Relaxed structures from a DFT study of the step Si-H* + SiMe3(NMe2) → Si-SiMe3* + HNMe2 on Si0.5Ge0.5(100)-(2×1), with one H on each dimer atom

They can include metastable forms, forms that only their symmetry keeps from distorting, and reference structures, such as a clean host or a free molecule. Many lattices were held, and may come from another functional. Learned potentials proposed many of the starting structures, and made any amorphous part.

A slab (3 C, 28 Ge, 32 H and 29 Si atoms), relaxed in r2SCAN+rVV10 with the first 32 atoms held:
92
Lattice="11.0667 0 0 0 11.0667 0 0 0 24" pbc="T T F"
H 3.598 0.842 4.765
H 9.121 0.841 4.755
H 4.704 1.916 4.771
H 10.257 1.954 4.786
H 0.807 3.582 4.787
H 6.372 3.599 4.766
H 1.93 4.685 4.779
H 7.483 4.721 4.796
H 9.133 6.326 4.794
H 3.584 6.371 4.75
H 4.724 7.489 4.786
H 10.237 7.505 4.794
H 0.831 9.102 4.799
H 6.342 9.119 4.792
H 1.928 10.234 4.766
H 7.467 10.225 4.768
Ge 2.767 0 5.709
Ge 8.3 0 5.709
Si 0 2.767 5.709
Ge 5.533 2.767 5.709
Ge 2.767 5.533 5.709
Si 8.3 5.533 5.709
Si 0 8.3 5.709
Si 5.533 8.3 5.709
Si 1.383 1.383 7.093
Ge 6.917 1.383 7.093
Si 4.15 4.15 7.093
Ge 9.683 4.15 7.093
Si 1.383 6.917 7.093
Si 6.917 6.917 7.093
Ge 4.15 9.683 7.093
Ge 9.683 9.683 7.093
Si 2.719 2.811 8.423
Si 8.259 8.299 8.439
Ge -0.001 0.046 8.516
Ge 8.335 2.74 8.543
Si 0.053 5.512 8.456
Ge 5.531 5.535 8.474
Ge 2.753 8.279 8.497
Si 5.55 11.046 8.468
Ge 4.112 1.386 9.734
Ge 9.667 6.898 9.746
Si 6.936 4.168 9.813
Si 1.396 9.702 9.819
Si 1.363 4.125 9.89
Ge 6.91 9.664 9.923
Si 9.723 1.402 9.99
Ge 4.158 6.917 9.98
Ge 5.534 2.776 11.111
Si 8.275 5.543 11.117
Ge 11.056 8.32 11.132
Si 2.766 11.06 11.114
Si 0.039 2.768 11.348
Ge 2.717 5.492 11.377
Si 5.54 8.303 11.395
Ge 8.351 11.055 11.391
Si 1.463 1.289 12.591
Ge 9.636 4.254 12.621
Si 6.991 6.842 12.602
Si 4.084 9.771 12.58
Ge 6.832 1.433 12.674
Ge 4.224 4.076 12.698
Ge 1.269 6.97 12.712
Si 9.785 9.608 12.681
Si 0.514 10.593 13.836
Si 5.012 0.435 13.854
Ge 3.289 2.162 13.902
Ge 7.759 3.326 13.905
Si 6.057 5.086 13.864
Ge 8.805 7.777 13.888
Ge 2.274 8.876 13.878
Si 10.529 6.029 13.975
H 5.364 0.023 15.244
H 0.175 11.001 15.232
H 0.713 3.059 15.298
H 5.714 5.491 15.261
H 8.343 8.178 15.31
H 2.709 8.577 15.331
H 2.916 2.493 15.364
H 8.099 2.97 15.372
H 10.174 2.926 16.015
C 0.084 3.401 16.123
H 2.378 5.764 16.085
Si 11.004 5.269 16.161
C 1.551 6.009 16.758
H 1.496 7.098 16.833
H 8.639 5.391 16.931
H 0.537 3.039 17.053
C 9.599 5.77 17.295
H 9.518 6.857 17.381
H 1.797 5.614 17.75
H 9.761 5.362 18.299

A slab (3 C, 28 Ge, 32 H and 29 Si atoms), relaxed in rev-vdW-DF2 with the first 32 atoms held:
92
Lattice="11.0667 0 0 0 11.0667 0 0 0 24" pbc="T T F"
H 3.598 0.842 4.765
H 9.121 0.841 4.755
H 4.704 1.916 4.771
H 10.257 1.954 4.786
H 0.807 3.582 4.787
H 6.372 3.599 4.766
H 1.93 4.685 4.779
H 7.483 4.721 4.796
H 9.133 6.326 4.794
H 3.584 6.371 4.75
H 4.724 7.489 4.786
H 10.237 7.505 4.794
H 0.831 9.102 4.799
H 6.342 9.119 4.792
H 1.928 10.234 4.766
H 7.467 10.225 4.768
Ge 2.767 0 5.709
Ge 8.3 0 5.709
Si 0 2.767 5.709
Ge 5.533 2.767 5.709
Ge 2.767 5.533 5.709
Si 8.3 5.533 5.709
Si 0 8.3 5.709
Si 5.533 8.3 5.709
Si 1.383 1.383 7.093
Ge 6.917 1.383 7.093
Si 4.15 4.15 7.093
Ge 9.683 4.15 7.093
Si 1.383 6.917 7.093
Si 6.917 6.917 7.093
Ge 4.15 9.683 7.093
Ge 9.683 9.683 7.093
Si 2.716 2.814 8.435
Si 0.059 5.514 8.477
Ge 5.538 5.528 8.5
Ge 2.745 8.279 8.53
Si 8.256 8.292 8.457
Si 5.548 11.048 8.494
Ge 0.005 0.049 8.55
Ge 8.336 2.741 8.584
Ge 4.105 1.39 9.779
Ge 9.665 6.895 9.793
Si 1.36 4.119 9.918
Si 6.938 4.171 9.88
Si 1.399 9.707 9.882
Si 9.733 1.407 10.046
Ge 4.163 6.914 10.035
Ge 6.909 9.66 9.963
Ge 5.53 2.778 11.199
Si 8.272 5.548 11.196
Ge 11.054 8.323 11.215
Si 2.769 11.06 11.191
Si 0.052 2.769 11.406
Ge 2.707 5.479 11.442
Si 5.543 8.305 11.466
Ge 8.362 11.051 11.457
Si 1.462 1.291 12.673
Ge 9.649 4.255 12.711
Si 6.988 6.851 12.687
Si 4.092 9.77 12.661
Ge 6.837 1.422 12.781
Ge 4.215 4.083 12.818
Ge 1.271 6.961 12.822
Si 9.787 9.615 12.785
Si 0.507 10.613 13.944
Si 5.02 0.407 13.972
Ge 3.285 2.144 14.033
Ge 7.76 3.334 14.031
Si 6.053 5.116 13.983
Ge 8.797 7.784 14.01
Ge 2.285 8.886 13.997
Si 10.531 6.021 14.11
H 0.161 11.042 15.345
H 0.685 3.019 15.398
H 5.71 5.547 15.386
H 8.309 8.196 15.444
H 5.376 11.031 15.367
H 2.893 2.466 15.515
H 8.106 2.977 15.52
H 2.74 8.6 15.471
H 10.154 2.894 16.172
H 2.412 5.703 16.188
C 0.08 3.364 16.252
Si 11.018 5.244 16.299
C 1.591 5.971 16.876
H 1.553 7.069 16.943
H 8.649 5.369 17.097
H 0.564 2.991 17.172
C 9.618 5.759 17.452
H 9.534 6.855 17.527
H 1.846 5.576 17.875
H 9.791 5.358 18.467

A slab (3 C, 28 Ge, 32 H and 29 Si atoms), relaxed in PBEsol with the first 32 atoms held:
92
Lattice="11.0667 0 0 0 11.0667 0 0 0 24" pbc="T T F"
H 3.598 0.842 4.765
H 9.121 0.841 4.755
H 4.704 1.916 4.771
H 10.257 1.954 4.786
H 0.807 3.582 4.787
H 6.372 3.599 4.766
H 1.93 4.685 4.779
H 7.483 4.721 4.796
H 9.133 6.326 4.794
H 3.584 6.371 4.75
H 4.724 7.489 4.786
H 10.237 7.505 4.794
H 0.831 9.102 4.799
H 6.342 9.119 4.792
H 1.928 10.234 4.766
H 7.467 10.225 4.768
Ge 2.767 0 5.709
Ge 8.3 0 5.709
Si 0 2.767 5.709
Ge 5.533 2.767 5.709
Ge 2.767 5.533 5.709
Si 8.3 5.533 5.709
Si 0 8.3 5.709
Si 5.533 8.3 5.709
Si 1.383 1.383 7.093
Ge 6.917 1.383 7.093
Si 4.15 4.15 7.093
Ge 9.683 4.15 7.093
Si 1.383 6.917 7.093
Si 6.917 6.917 7.093
Ge 4.15 9.683 7.093
Ge 9.683 9.683 7.093
Si 2.717 2.814 8.422
Si 8.257 8.297 8.441
Ge 0 0.048 8.526
Si 0.056 5.513 8.457
Ge 5.536 5.531 8.485
Ge 2.75 8.278 8.505
Si 5.55 11.046 8.472
Ge 8.336 2.739 8.554
Ge 4.11 1.389 9.739
Si 6.942 4.167 9.837
Ge 9.666 6.895 9.753
Si 1.396 9.701 9.835
Si 1.363 4.126 9.892
Ge 6.91 9.664 9.93
Si 9.726 1.405 10.007
Ge 4.159 6.915 9.995
Ge 5.532 2.775 11.136
Si 8.283 5.544 11.143
Si 2.77 11.059 11.127
Ge 11.055 8.316 11.153
Si 0.043 2.774 11.356
Ge 2.711 5.489 11.395
Si 5.542 8.304 11.409
Ge 8.353 11.053 11.406
Si 1.459 1.29 12.592
Si 6.991 6.845 12.616
Si 4.088 9.772 12.594
Ge 6.832 1.429 12.703
Ge 4.221 4.078 12.73
Ge 9.651 4.258 12.652
Ge 1.263 6.965 12.747
Si 9.786 9.608 12.702
Si 0.517 10.598 13.842
Si 5.004 0.433 13.879
Ge 3.276 2.153 13.922
Ge 7.766 3.329 13.93
Si 6.066 5.089 13.882
Ge 8.804 7.777 13.908
Ge 2.275 8.885 13.895
Si 10.527 6.031 14.034
H 5.348 0.012 15.284
H 5.729 5.501 15.293
H 8.326 8.188 15.336
H 0.183 11.017 15.251
H 2.865 2.474 15.393
H 8.128 2.984 15.411
H 2.702 8.597 15.368
H 0.901 3.17 15.755
H 10.21 3.009 16.034
Si 10.936 5.387 16.284
H 2.311 5.919 16.284
C 0.058 3.523 16.374
C 1.442 6.21 16.898
H 1.367 7.309 16.876
H 8.531 5.476 16.963
C 9.47 5.928 17.326
H 9.344 7.023 17.31
H 0.255 3.216 17.417
H 1.643 5.901 17.94
H 9.615 5.614 18.375
